Relaxed point defects in C6F5 (Fdd2)

Each is one defect in a periodic cell, named by the atoms that it adds and removes. Nearby atoms may have rearranged, and its site needn't be the most stable one. Unless it was free, the lattice is the bulk crystal's, which may come from another functional.

N in place of one C atom (C71F60N, charge +1), relaxed in r2SCAN+rVV10:
132
Lattice="6.6088 0 -9.2314 6.6088 0 9.2314 6.6088 -12.6082 0" pbc="T T T"
F 13.248 -11.216 -7.134
F 6.552 -1.409 -7.12
F 8.592 -6.748 -6.699
F 11.297 -5.788 -6.667
F 10.555 -9.73 -6.2
F 9.252 -2.859 -6.186
C 12.564 -7.485 -5.682
C 11.442 -6.679 -5.66
C 8.407 -5.892 -5.678
C 7.278 -5.093 -5.7
F 11.882 -12.155 -5.144
F 7.938 -0.457 -5.145
F 13.879 -9.155 -4.659
F 5.936 -3.456 -4.657
C 12.805 -8.364 -4.64
C 10.517 -6.716 -4.618
C 9.316 -5.867 -4.62
C 7.019 -4.241 -4.64
C 15.848 -11.395 -4.155
C 3.981 -1.22 -4.152
C 14.725 -12.203 -4.127
F 8.836 -9.65 -4.086
F 10.986 -2.959 -4.081
C 5.098 -0.405 -4.126
F 6.769 -7.465 -3.681
F 13.055 -5.104 -3.674
C 11.919 -8.411 -3.574
C 10.798 -7.596 -3.574
C 9.018 -5.008 -3.564
C 7.891 -4.204 -3.563
C 13.817 -12.181 -3.069
C 16.098 -10.537 -3.097
C 3.733 -2.079 -3.095
C 6.008 -0.424 -3.068
F 12.131 -9.265 -2.562
C 5.925 -7.516 -2.638
C 13.891 -5.074 -2.618
F 9.95 -7.701 -2.539
F 9.854 -4.908 -2.517
F 7.659 -3.369 -2.535
F 10.078 -11.458 -2.116
F 9.722 -1.179 -2.109
C 14.103 -11.313 -2.016
C 15.226 -10.501 -2.02
C 4.603 -2.109 -2.018
C 5.722 -1.292 -2.016
F 7.259 -9.162 -1.597
C 6.182 -8.37 -1.577
C 13.636 -4.227 -1.552
F 12.564 -3.429 -1.57
C 9.227 -11.405 -1.08
C 10.571 -1.228 -1.072
C 8.107 -12.218 -1.046
F 13.26 -11.211 -0.979
F 15.447 -9.649 -1.005
F 4.393 -2.966 -1.001
F 6.566 -1.4 -0.978
C 11.699 -0.423 -1.043
F 13.406 -7.476 -0.584
F 6.448 -5.123 -0.582
C 5.316 -8.403 -0.494
F 8.601 -6.743 -0.536
F 11.238 -5.857 -0.543
C 14.509 -4.199 -0.475
C 7.198 -12.196 0.012
C 9.473 -10.541 -0.025
F 10.538 -9.73 -0.05
F 9.244 -2.882 -0.009
C 10.323 -2.075 -0.007
C 12.607 -0.442 0.016
C 12.556 -7.525 0.447
C 7.301 -5.083 0.428
F 5.547 -9.245 0.525
C 11.436 -6.716 0.47
C 8.428 -5.902 0.464
F 14.289 -3.355 0.544
F 16.572 -7.693 0.553
F 3.263 -4.911 0.555
F 11.881 -12.145 1.015
F 16.704 -11.45 0.961
F 3.118 -1.153 0.968
F 7.946 -0.472 1.015
C 7.482 -11.322 1.062
C 8.601 -10.506 1.052
C 11.194 -2.112 1.067
C 12.32 -1.306 1.074
F 13.862 -9.179 1.492
C 12.797 -8.382 1.512
C 10.538 -6.738 1.538
C 9.343 -5.889 1.525
C 7.066 -4.235 1.486
F 6.058 -3.421 1.576
C 14.731 -12.208 2.027
C 15.851 -11.396 1.996
C 3.971 -1.208 2.002
C 5.096 -0.4 2.029
F 8.82 -9.641 2.06
F 10.954 -2.973 2.08
F 6.84 -7.381 2.532
F 13.026 -5.156 2.499
N 7.947 -4.252 2.517
C 11.926 -8.417 2.594
C 10.81 -7.599 2.601
C 9.058 -5.024 2.565
C 13.821 -12.187 3.083
C 16.097 -10.535 3.054
C 3.718 -2.065 3.062
C 6.012 -0.431 3.082
F 7.727 -3.391 3.54
F 12.145 -9.262 3.606
F 9.961 -7.676 3.632
F 9.797 -4.863 3.625
F 10.091 -11.445 4.038
F 9.737 -1.184 4.038
C 14.105 -11.319 4.137
C 15.225 -10.503 4.131
C 4.597 -2.107 4.135
C 5.727 -1.305 4.13
F 13.261 -11.22 5.173
F 6.592 -1.437 5.15
F 8.582 -6.729 5.601
F 11.22 -5.854 5.601
F 10.559 -9.734 6.111
F 9.278 -2.894 6.1
C 11.408 -6.71 6.625
C 8.401 -5.887 6.638
F 11.883 -12.178 7.166
F 7.931 -0.474 7.17
C 10.507 -6.728 7.689
C 9.308 -5.876 7.695
C 10.8 -7.594 8.743
C 9.022 -5.012 8.752

N in place of one C atom (C71F60N, charge -1), relaxed in r2SCAN+rVV10:
132
Lattice="6.6088 0 -9.2314 6.6088 0 9.2314 6.6088 -12.6082 0" pbc="T T T"
F 13.261 -11.3 -7.079
F 6.537 -1.44 -7.108
F 8.556 -6.687 -6.745
F 11.252 -5.831 -6.719
F 10.644 -9.793 -6.168
F 9.33 -2.933 -6.151
C 12.507 -7.525 -5.718
C 11.4 -6.699 -5.702
C 8.38 -5.849 -5.708
C 7.254 -5.046 -5.714
F 11.862 -12.224 -5.058
F 8 -0.642 -4.951
F 13.781 -9.217 -4.676
C 12.729 -8.391 -4.662
C 10.478 -6.707 -4.657
C 9.293 -5.841 -4.656
C 7.005 -4.209 -4.64
F 5.923 -3.424 -4.635
F 11.188 -3.088 -4.158
F 8.861 -9.68 -4.083
C 3.931 -1.266 -4.05
C 14.727 -12.31 -3.994
C 15.837 -11.484 -4.022
C 5.057 -0.462 -4.033
F 6.778 -7.442 -3.681
C 11.844 -8.408 -3.597
C 10.738 -7.578 -3.604
F 13.028 -5.259 -3.62
C 9.013 -4.989 -3.59
C 7.887 -4.183 -3.571
C 13.763 -12.221 -2.993
C 16.011 -10.553 -3.011
C 3.695 -2.119 -2.985
C 5.968 -0.483 -2.982
F 12.037 -9.255 -2.579
F 9.889 -7.659 -2.569
C 5.944 -7.524 -2.632
C 13.884 -5.189 -2.589
F 9.86 -4.906 -2.553
F 7.666 -3.354 -2.54
F 9.811 -1.287 -2.181
F 10.065 -11.421 -2.087
C 13.95 -11.253 -2.009
C 15.07 -10.438 -1.998
C 4.575 -2.155 -1.917
C 5.7 -1.348 -1.923
F 7.329 -9.135 -1.606
C 6.232 -8.373 -1.576
F 12.587 -3.496 -1.59
C 13.647 -4.306 -1.549
C 9.215 -11.392 -1.051
F 12.997 -11.055 -1.095
F 15.227 -9.498 -1.053
C 10.634 -1.312 -1.118
C 11.734 -0.474 -1.061
C 8.101 -12.214 -1.029
F 4.36 -3.008 -0.9
F 6.557 -1.46 -0.9
F 6.429 -5.108 -0.567
C 5.379 -8.43 -0.484
F 13.344 -7.432 -0.504
F 8.594 -6.727 -0.495
C 14.521 -4.255 -0.475
F 11.209 -5.802 -0.443
F 9.348 -3.023 -0.137
C 10.385 -2.182 -0.073
C 7.197 -12.221 0.033
C 9.456 -10.546 0.018
F 10.508 -9.719 -0.001
C 12.62 -0.482 0.015
F 5.648 -9.262 0.532
C 12.495 -7.492 0.536
C 8.386 -5.88 0.522
C 7.268 -5.07 0.482
F 14.316 -3.381 0.522
F 14.319 -12.29 0.595
F 16.635 -7.761 0.592
C 11.381 -6.675 0.571
F 3.27 -4.951 0.566
F 16.866 -11.468 0.969
C 11.229 -2.198 1.025
F 11.739 -12.07 1.054
C 7.484 -11.374 1.103
C 8.596 -10.55 1.104
C 12.325 -1.357 1.061
F 3.046 -1.133 1.058
F 13.813 -9.157 1.555
C 12.745 -8.363 1.585
C 10.469 -6.697 1.625
C 9.266 -5.857 1.603
C 7.047 -4.248 1.571
F 5.975 -3.455 1.558
F 8.673 -1.187 1.809
C 14.854 -12.356 1.912
C 15.981 -11.471 2.013
F 10.991 -3.051 2.034
C 3.977 -1.225 2.032
C 5.088 -0.399 2.024
F 8.826 -9.721 2.14
F 6.767 -7.479 2.487
F 13.005 -5.088 2.485
C 8.885 -4.982 2.622
N 7.82 -4.214 2.629
C 11.867 -8.402 2.659
C 10.749 -7.583 2.663
C 13.885 -12.206 2.982
C 6.086 -0.457 3.001
C 16.185 -10.629 3.065
C 3.794 -2.123 3.066
F 12.07 -9.26 3.667
F 9.893 -7.701 3.69
F 9.669 -4.894 3.707
C 5.863 -1.385 4.024
C 14.167 -11.374 4.06
C 15.294 -10.586 4.139
C 4.737 -2.19 4.078
F 10.141 -11.592 4.231
F 9.69 -1.236 4.156
F 6.773 -1.544 5.002
F 13.27 -11.289 5.078
F 11.192 -5.89 5.631
F 8.551 -6.9 5.695
F 10.469 -9.741 6.204
F 9.234 -2.926 6.234
C 11.41 -6.746 6.648
C 8.389 -6.006 6.687
F 11.915 -12.215 7.157
F 7.928 -0.454 7.174
C 10.521 -6.79 7.72
C 9.308 -5.96 7.733
C 10.845 -7.648 8.77
C 9.03 -5.072 8.769

N in place of one C atom (C71F60N, charge -2, atomic moments summing to 0.6 μB), relaxed in r2SCAN+rVV10:
132
Lattice="6.6088 0 -9.2314 6.6088 0 9.2314 6.6088 -12.6082 0" pbc="T T T"
F 13.27 -11.309 -7.08
F 6.539 -1.442 -7.11
F 8.556 -6.684 -6.742
F 11.25 -5.816 -6.713
F 9.339 -2.932 -6.168
F 10.663 -9.816 -6.122
C 12.506 -7.517 -5.723
C 11.397 -6.695 -5.704
C 8.379 -5.838 -5.71
C 7.253 -5.039 -5.72
F 11.869 -12.259 -5.087
F 7.998 -0.637 -4.969
F 13.789 -9.215 -4.682
C 12.745 -8.371 -4.659
C 10.477 -6.693 -4.649
C 9.292 -5.84 -4.649
C 6.993 -4.205 -4.643
F 5.905 -3.42 -4.64
F 11.196 -3.096 -4.175
C 3.93 -1.283 -4.06
C 14.722 -12.309 -4.007
C 15.834 -11.487 -4.026
F 8.873 -9.707 -4.048
C 5.057 -0.48 -4.05
F 6.778 -7.452 -3.691
C 11.87 -8.373 -3.584
C 10.761 -7.553 -3.586
F 13.039 -5.249 -3.637
C 8.992 -4.991 -3.577
C 7.869 -4.187 -3.566
C 13.756 -12.222 -3.008
C 16.012 -10.561 -3.01
C 3.688 -2.119 -2.984
C 5.963 -0.485 -2.994
F 12.069 -9.227 -2.566
C 5.937 -7.542 -2.644
C 13.895 -5.18 -2.603
F 9.913 -7.642 -2.548
F 9.844 -4.896 -2.542
F 7.647 -3.341 -2.543
F 9.808 -1.293 -2.179
F 10.064 -11.426 -2.095
C 13.945 -11.259 -2.019
C 15.069 -10.449 -1.999
C 4.563 -2.141 -1.911
C 5.687 -1.334 -1.924
F 7.323 -9.176 -1.626
C 6.241 -8.382 -1.582
C 13.637 -4.309 -1.555
F 12.588 -3.473 -1.61
C 9.212 -11.392 -1.059
F 12.99 -11.066 -1.107
C 10.634 -1.32 -1.116
C 11.732 -0.483 -1.062
C 8.098 -12.212 -1.036
F 15.229 -9.521 -1.046
F 4.34 -2.975 -0.882
F 6.538 -1.425 -0.896
F 6.456 -5.116 -0.621
C 5.398 -8.415 -0.477
F 13.341 -7.444 -0.52
F 8.592 -6.788 -0.489
C 14.5 -4.279 -0.468
F 11.204 -5.817 -0.448
F 9.346 -3.026 -0.132
C 10.384 -2.19 -0.07
C 7.195 -12.225 0.029
C 9.456 -10.547 0.01
F 10.508 -9.722 -0.011
C 12.621 -0.486 0.013
C 7.282 -5.081 0.446
F 5.668 -9.256 0.539
C 12.493 -7.506 0.526
C 8.395 -5.892 0.499
F 14.29 -3.398 0.53
F 14.324 -12.247 0.601
F 16.665 -7.743 0.616
C 11.379 -6.694 0.566
F 3.244 -4.963 0.589
F 16.882 -11.466 0.996
C 11.228 -2.202 1.028
F 11.746 -12.058 1.061
C 7.49 -11.38 1.099
C 8.601 -10.554 1.1
C 12.324 -1.361 1.06
F 3.058 -1.123 1.051
F 13.837 -9.166 1.548
C 7.033 -4.268 1.534
F 5.982 -3.43 1.495
C 12.765 -8.365 1.584
C 10.475 -6.689 1.638
C 9.265 -5.877 1.607
F 8.67 -1.167 1.791
C 14.858 -12.342 1.919
C 15.991 -11.467 2.035
F 10.992 -3.048 2.041
C 3.988 -1.222 2.025
C 5.097 -0.393 2.024
F 8.833 -9.731 2.138
F 6.763 -7.472 2.479
F 13.002 -5.084 2.479
C 8.844 -5.016 2.627
N 7.785 -4.247 2.62
C 11.899 -8.386 2.671
C 10.783 -7.57 2.682
C 13.89 -12.202 2.99
C 6.093 -0.456 3.001
C 16.198 -10.64 3.098
C 3.805 -2.126 3.053
F 12.106 -9.257 3.674
F 9.928 -7.706 3.712
F 9.612 -4.932 3.734
C 5.873 -1.393 4.016
C 14.173 -11.384 4.076
C 4.748 -2.199 4.064
F 9.695 -1.268 4.14
F 10.142 -11.596 4.229
C 15.305 -10.605 4.171
F 6.782 -1.555 4.994
F 13.273 -11.303 5.091
F 11.201 -5.886 5.632
F 8.554 -6.907 5.695
F 10.474 -9.759 6.213
F 9.225 -2.92 6.242
C 11.409 -6.764 6.638
C 8.398 -5.994 6.676
F 11.909 -12.223 7.154
F 7.925 -0.453 7.165
C 10.523 -6.783 7.725
C 9.314 -5.967 7.737
C 10.872 -7.63 8.785
C 9.007 -5.091 8.784

N in place of one C atom (C71F60N, atomic moments summing to 0.6 μB), loosely relaxed in r2SCAN+rVV10:
132
Lattice="6.6088 0 -9.2314 6.6088 0 9.2314 6.6088 -12.6082 0" pbc="T T T"
F 13.259 -11.312 -7.091
F 6.548 -1.445 -7.121
F 8.558 -6.697 -6.735
F 11.256 -5.808 -6.71
F 9.319 -2.956 -6.158
F 10.648 -9.783 -6.141
C 12.518 -7.5 -5.709
C 11.407 -6.676 -5.695
C 8.378 -5.853 -5.703
C 7.25 -5.053 -5.708
F 11.847 -12.238 -5.079
F 8.004 -0.634 -4.98
F 13.803 -9.187 -4.667
C 12.749 -8.365 -4.653
C 10.483 -6.695 -4.652
C 9.29 -5.837 -4.649
C 6.996 -4.213 -4.637
F 5.913 -3.428 -4.636
F 11.174 -3.125 -4.168
F 8.841 -9.73 -4.113
C 14.73 -12.304 -4.021
C 15.843 -11.481 -4.037
C 3.938 -1.277 -4.038
C 5.06 -0.47 -4.043
F 6.774 -7.455 -3.68
C 11.864 -8.388 -3.587
C 10.75 -7.568 -3.6
F 13.042 -5.25 -3.624
C 9.004 -4.987 -3.581
C 7.877 -4.183 -3.566
C 13.768 -12.21 -3.02
C 16.024 -10.551 -3.026
C 3.704 -2.122 -2.967
C 5.976 -0.475 -2.996
F 12.058 -9.238 -2.57
F 9.89 -7.67 -2.574
C 5.941 -7.528 -2.629
C 13.891 -5.187 -2.588
F 9.85 -4.901 -2.544
F 7.65 -3.351 -2.537
F 9.821 -1.301 -2.188
F 10.054 -11.396 -2.102
C 13.96 -11.247 -2.032
C 15.083 -10.435 -2.014
C 4.588 -2.138 -1.9
C 5.707 -1.322 -1.923
F 7.322 -9.151 -1.613
C 6.23 -8.379 -1.575
F 12.585 -3.495 -1.591
C 13.646 -4.306 -1.549
C 9.212 -11.383 -1.055
F 13.015 -11.06 -1.105
F 15.246 -9.51 -1.054
C 10.645 -1.326 -1.126
C 11.745 -0.488 -1.075
C 8.105 -12.211 -1.043
F 4.375 -2.97 -0.868
F 6.561 -1.401 -0.892
F 6.434 -5.119 -0.578
C 5.377 -8.433 -0.483
F 13.345 -7.437 -0.501
F 8.596 -6.744 -0.496
C 14.517 -4.258 -0.472
F 11.203 -5.812 -0.446
F 9.337 -3.014 -0.122
C 10.39 -2.192 -0.078
C 7.203 -12.226 0.022
C 9.46 -10.541 0.016
F 10.511 -9.715 0.002
C 12.63 -0.492 0.003
F 5.638 -9.274 0.531
C 12.497 -7.495 0.537
C 8.386 -5.895 0.517
C 7.269 -5.081 0.473
F 14.308 -3.383 0.526
F 16.634 -7.768 0.594
C 11.38 -6.68 0.568
F 3.266 -4.949 0.572
F 14.291 -12.158 0.678
F 16.864 -11.485 0.981
C 11.238 -2.206 1.018
F 11.731 -12.08 1.063
C 7.487 -11.381 1.094
C 8.598 -10.554 1.102
C 12.338 -1.367 1.05
F 3.029 -1.145 1.066
F 5.992 -3.438 1.538
F 13.82 -9.161 1.571
C 12.747 -8.361 1.589
C 10.47 -6.707 1.624
C 9.264 -5.867 1.6
C 7.054 -4.25 1.556
F 8.639 -1.09 1.845
C 14.842 -12.358 1.928
C 16.026 -11.47 2.023
F 10.994 -3.049 2.033
C 3.953 -1.242 2.036
C 5.058 -0.41 2.025
F 8.825 -9.731 2.14
F 6.774 -7.454 2.494
F 13.001 -5.098 2.491
C 8.884 -4.983 2.612
N 7.827 -4.204 2.613
C 11.87 -8.403 2.662
C 10.748 -7.589 2.667
C 13.832 -12.22 3.02
C 6.042 -0.481 3.013
C 16.21 -10.616 3.06
C 3.778 -2.152 3.063
F 12.085 -9.267 3.668
F 9.894 -7.709 3.693
F 9.665 -4.889 3.698
C 5.836 -1.412 4.035
C 14.123 -11.389 4.06
C 15.275 -10.58 4.106
C 4.72 -2.23 4.076
F 10.152 -11.599 4.221
F 9.682 -1.243 4.172
F 6.75 -1.551 5.006
F 13.286 -11.282 5.1
F 11.192 -5.89 5.632
F 8.562 -6.898 5.69
F 10.489 -9.752 6.197
F 9.245 -2.926 6.26
C 11.41 -6.744 6.648
C 8.395 -6.007 6.683
F 11.924 -12.231 7.141
F 7.929 -0.441 7.149
C 10.521 -6.788 7.722
C 9.308 -5.958 7.734
C 10.845 -7.647 8.771
C 9.028 -5.072 8.773

N in place of one C atom (C71F60N, charge -3), loosely relaxed in r2SCAN+rVV10:
132
Lattice="6.6088 0 -9.2314 6.6088 0 9.2314 6.6088 -12.6082 0" pbc="T T T"
F 13.205 -10.984 -7.226
F 6.484 -1.508 -6.915
F 11.22 -5.916 -6.771
F 8.602 -6.832 -6.653
F 10.601 -9.741 -6.159
F 9.278 -2.88 -6.163
C 12.564 -7.542 -5.756
C 11.451 -6.728 -5.714
C 8.457 -5.892 -5.686
C 7.327 -5.108 -5.711
F 11.993 -12.157 -5.112
F 13.987 -9.112 -4.672
C 12.852 -8.389 -4.694
F 6.018 -3.389 -4.723
C 10.566 -6.704 -4.626
C 9.366 -5.879 -4.614
C 7.028 -4.278 -4.644
C 4.037 -1.211 -4.168
F 8.843 -9.622 -4.077
C 5.168 -0.423 -4.112
N 14.751 -12.334 -3.973
F 10.963 -2.895 -4.017
C 15.797 -11.562 -3.942
F 6.703 -7.403 -3.754
F 13.01 -5.056 -3.683
C 12.008 -8.378 -3.59
C 10.897 -7.56 -3.564
C 7.889 -4.254 -3.555
C 9.025 -5.037 -3.548
C 3.734 -2.087 -3.135
C 13.854 -12.231 -2.963
C 16.082 -10.626 -2.961
C 6.04 -0.458 -3.017
C 5.858 -7.476 -2.7
F 12.232 -9.244 -2.58
C 13.847 -5.037 -2.625
F 10.041 -7.693 -2.534
F 9.829 -4.953 -2.469
F 7.631 -3.43 -2.516
F 10.01 -11.479 -2.218
C 4.576 -2.141 -2.034
C 5.692 -1.33 -1.982
F 9.848 -1.109 -2.024
C 14.069 -11.344 -1.91
C 15.185 -10.53 -1.906
F 7.148 -9.23 -1.766
C 6.15 -8.339 -1.658
C 13.572 -4.206 -1.549
F 12.425 -3.501 -1.504
C 9.153 -11.381 -1.157
F 4.342 -3.045 -1.063
C 8.13 -12.271 -0.962
F 15.343 -9.591 -0.958
C 10.661 -1.199 -0.952
F 13.161 -11.174 -0.932
F 6.521 -1.478 -0.93
C 11.814 -0.439 -0.885
C 5.301 -8.377 -0.559
F 13.376 -7.531 -0.596
F 11.238 -5.917 -0.563
F 6.447 -5.219 -0.594
F 8.606 -6.828 -0.503
C 14.431 -4.226 -0.457
F 10.363 -9.517 -0.317
C 9.393 -10.443 -0.142
F 9.217 -2.803 0.025
C 10.321 -2.037 0.093
C 7.337 -12.317 0.188
C 12.712 -0.485 0.192
F 5.544 -9.241 0.438
C 7.305 -5.132 0.444
F 16.587 -7.682 0.549
C 12.539 -7.566 0.461
C 11.439 -6.738 0.491
C 8.44 -5.915 0.478
F 3.199 -4.912 0.557
F 14.218 -3.379 0.572
F 16.664 -11.361 0.935
F 3.258 -1.318 0.902
F 11.928 -12.217 0.992
C 8.672 -10.456 1.007
F 7.916 -0.378 0.973
C 11.155 -2.085 1.194
C 12.314 -1.329 1.237
C 7.73 -11.511 1.347
F 5.971 -3.434 1.43
C 12.787 -8.435 1.513
C 7.007 -4.291 1.504
F 13.933 -9.147 1.554
C 10.538 -6.717 1.563
C 9.344 -5.884 1.552
C 14.724 -12.16 2.023
C 15.837 -11.346 1.998
F 8.879 -9.506 1.964
C 4.04 -1.283 1.988
C 5.138 -0.449 2.027
F 10.874 -2.94 2.199
F 8.289 -12.296 2.445
F 6.775 -7.505 2.407
F 13.069 -5.195 2.482
C 11.929 -8.426 2.604
C 10.84 -7.581 2.626
C 9.002 -5.033 2.61
C 7.868 -4.249 2.591
C 13.828 -12.176 3.098
C 16.104 -10.501 3.065
C 3.751 -2.088 3.078
C 6.032 -0.427 3.102
F 12.12 -9.311 3.608
F 9.972 -7.704 3.649
F 7.62 -3.394 3.605
F 9.817 -4.926 3.674
F 9.799 -1.107 4.02
C 14.136 -11.322 4.164
C 15.244 -10.498 4.155
C 4.602 -2.077 4.172
C 5.725 -1.273 4.171
F 10.103 -11.705 4.308
F 13.279 -11.213 5.194
F 6.572 -1.374 5.212
F 8.566 -6.645 5.543
F 11.208 -5.709 5.644
F 9.235 -2.844 6.051
F 10.594 -9.88 6.256
C 11.352 -6.669 6.588
C 8.354 -5.847 6.613
F 12.034 -12.186 7.33
F 7.917 -0.591 7.291
C 10.454 -6.701 7.667
C 9.255 -5.872 7.686
C 10.787 -7.576 8.708
C 8.936 -5.039 8.768

N in place of one C atom (C71F60N, atomic moments summing to 0.6 μB), loosely relaxed in HSE06:
132
Lattice="6.6088 0 -9.2314 6.6088 0 9.2314 6.6088 -12.6082 0" pbc="T T T"
F 13.257 -11.316 -7.106
F 6.562 -1.456 -7.141
F 8.56 -6.697 -6.703
F 11.252 -5.801 -6.677
F 9.352 -2.959 -6.173
F 10.614 -9.783 -6.136
C 12.502 -7.496 -5.702
C 11.4 -6.669 -5.677
C 8.381 -5.854 -5.684
C 7.262 -5.05 -5.701
F 11.839 -12.248 -5.067
F 8.007 -0.63 -4.966
F 13.772 -9.177 -4.672
C 12.726 -8.363 -4.653
C 10.479 -6.692 -4.64
C 9.289 -5.834 -4.637
C 7.015 -4.207 -4.637
F 5.941 -3.429 -4.643
F 11.198 -3.127 -4.186
F 8.809 -9.733 -4.119
C 14.728 -12.304 -4.018
C 15.834 -11.481 -4.042
C 3.947 -1.284 -4.037
C 5.061 -0.473 -4.038
F 6.761 -7.456 -3.665
C 11.842 -8.386 -3.592
C 10.733 -7.568 -3.597
F 13.059 -5.246 -3.621
C 9.013 -4.979 -3.579
C 7.892 -4.176 -3.571
C 13.766 -12.209 -3.025
C 16.012 -10.553 -3.036
C 3.723 -2.127 -2.969
C 5.977 -0.474 -3
F 12.035 -9.226 -2.581
F 9.881 -7.666 -2.58
C 5.931 -7.526 -2.624
C 13.901 -5.185 -2.592
F 9.85 -4.898 -2.548
F 7.668 -3.353 -2.549
F 9.834 -1.293 -2.174
F 10.038 -11.393 -2.096
C 13.951 -11.246 -2.046
C 15.071 -10.439 -2.031
C 4.607 -2.14 -1.909
C 5.719 -1.323 -1.933
F 7.288 -9.153 -1.623
C 6.207 -8.386 -1.581
C 13.664 -4.302 -1.558
F 12.61 -3.499 -1.603
C 9.203 -11.385 -1.058
F 13.013 -11.065 -1.124
F 15.232 -9.528 -1.072
C 10.654 -1.321 -1.123
C 11.747 -0.483 -1.065
C 8.106 -12.219 -1.035
F 4.399 -2.959 -0.88
F 6.569 -1.392 -0.91
F 6.453 -5.117 -0.569
C 5.352 -8.447 -0.498
F 13.336 -7.438 -0.484
F 8.582 -6.762 -0.462
C 14.536 -4.253 -0.489
F 11.211 -5.813 -0.419
F 9.367 -3.009 -0.131
C 10.411 -2.192 -0.082
C 7.205 -12.229 0.022
C 9.439 -10.542 0.009
F 10.481 -9.722 -0.008
C 12.634 -0.496 0.002
F 5.603 -9.286 0.505
C 12.493 -7.494 0.544
C 8.387 -5.905 0.532
C 7.281 -5.084 0.473
F 14.329 -3.387 0.502
F 16.621 -7.777 0.572
C 11.381 -6.68 0.582
F 3.273 -4.953 0.553
F 14.275 -12.139 0.697
F 16.846 -11.485 1.003
C 11.259 -2.211 1.008
C 12.356 -1.376 1.04
F 11.722 -12.069 1.107
C 7.476 -11.38 1.085
C 8.58 -10.552 1.09
F 3.045 -1.142 1.082
C 7.073 -4.248 1.548
F 6.024 -3.44 1.525
F 13.806 -9.146 1.572
C 12.737 -8.36 1.59
C 10.469 -6.713 1.629
C 9.267 -5.87 1.606
C 14.833 -12.361 1.922
F 8.632 -1.063 1.859
C 16.009 -11.46 2.032
F 11.023 -3.049 2.015
C 3.962 -1.238 2.044
C 5.059 -0.403 2.049
F 8.804 -9.739 2.122
F 6.748 -7.456 2.506
F 13.023 -5.09 2.504
C 8.903 -4.98 2.61
N 7.85 -4.206 2.595
C 11.858 -8.407 2.654
C 10.739 -7.598 2.662
C 13.835 -12.229 3.028
C 6.042 -0.485 3.027
C 16.184 -10.608 3.063
C 3.8 -2.157 3.058
F 12.074 -9.262 3.653
F 9.894 -7.712 3.681
F 9.678 -4.88 3.684
C 5.853 -1.424 4.036
C 14.105 -11.391 4.056
C 15.249 -10.573 4.105
C 4.742 -2.24 4.064
F 10.134 -11.591 4.221
F 9.695 -1.258 4.183
F 6.757 -1.562 5.002
F 13.273 -11.279 5.086
F 8.561 -6.891 5.708
F 11.205 -5.876 5.662
F 10.473 -9.766 6.187
F 9.272 -2.925 6.258
C 11.411 -6.736 6.661
C 8.398 -6.004 6.69
F 11.919 -12.226 7.164
F 7.94 -0.449 7.172
C 10.521 -6.788 7.724
C 9.311 -5.956 7.733
C 10.829 -7.658 8.759
C 9.041 -5.067 8.762
